Relaxed point defects in Ba3SiO (Pnma)

Each is one defect in a periodic cell, named by the atoms that it adds and removes. Nearby atoms may have rearranged, and its site needn't be the most stable one. Unless it was free, the lattice is the bulk crystal's, which may come from another functional.

B in place of one Si atom (BBa36O12Si11, charge +2, atomic moments summing to 0.3 μB), loosely relaxed in r2SCAN+rVV10:
60
Lattice="7.5736 0 -7.5046 0 -10.6889 0 -7.5736 0 -15.0092" pbc="T T T"
O -0.038 -10.68 -22.469
O -0.042 -5.342 -22.458
Ba 0.101 -7.997 -21.867
Ba -1.691 -0.422 -20.356
Ba -1.647 -4.898 -20.299
Si 0.278 -2.655 -18.869
Si -0.218 -7.997 -18.607
Ba -3.988 -2.649 -18.149
Ba 1.554 -10.564 -17.297
Ba 1.496 -5.452 -17.323
Ba -2.233 -10.262 -16.604
Ba -2.299 -5.716 -16.542
Ba -0.212 -2.686 -15.542
O 0.017 -0.017 -15.09
Si -4.062 -8.016 -15.028
Ba 0.276 -7.999 -14.967
O 0.009 -5.33 -15.018
Si -3.513 -2.661 -14.891
Ba -5.381 -4.917 -13.441
Ba -5.432 -0.411 -13.434
Ba 2.079 -4.821 -13.304
Ba 2.04 -0.471 -13.309
Ba -1.671 -0.296 -12.949
Ba -1.574 -5.126 -12.796
Si 0 -8.18 -11.783
Ba -3.686 -8.01 -11.786
Ba 3.783 -8.014 -11.687
Si 0.135 -2.639 -11.278
O -3.756 -10.652 -11.225
O 3.7 -10.683 -11.186
O -3.763 -5.362 -11.18
O 3.654 -5.353 -11.174
Ba -3.652 -2.676 -10.793
Ba 3.571 -2.669 -10.566
B -0.622 -7.915 -9.996
Ba 1.52 -10.255 -9.552
Ba 1.434 -5.772 -9.529
Ba -2.234 -10.268 -8.999
Ba 5.352 -10.249 -9.038
Ba 5.276 -5.757 -8.987
Ba -2.445 -5.776 -8.8
Ba -0.203 -2.677 -7.961
Si 3.414 -8.032 -7.544
O -0.165 -5.308 -7.389
Si -3.65 -2.636 -7.44
O -0.12 -0.023 -7.401
Si 3.978 -2.66 -7.343
Ba 0.123 -8.003 -6.806
Ba 2.125 -4.909 -5.833
Ba 2.082 -0.406 -5.845
Ba -1.644 -4.891 -5.152
Ba -1.685 -0.452 -5.228
Ba 3.917 -8.002 -4.292
Si 0.214 -2.663 -3.755
O 3.727 -10.66 -3.71
O 3.722 -5.342 -3.707
Si -0.433 -7.994 -3.582
Ba 1.548 -10.21 -2.115
Ba 1.502 -5.787 -2.143
Ba -0.177 -2.679 -0.519
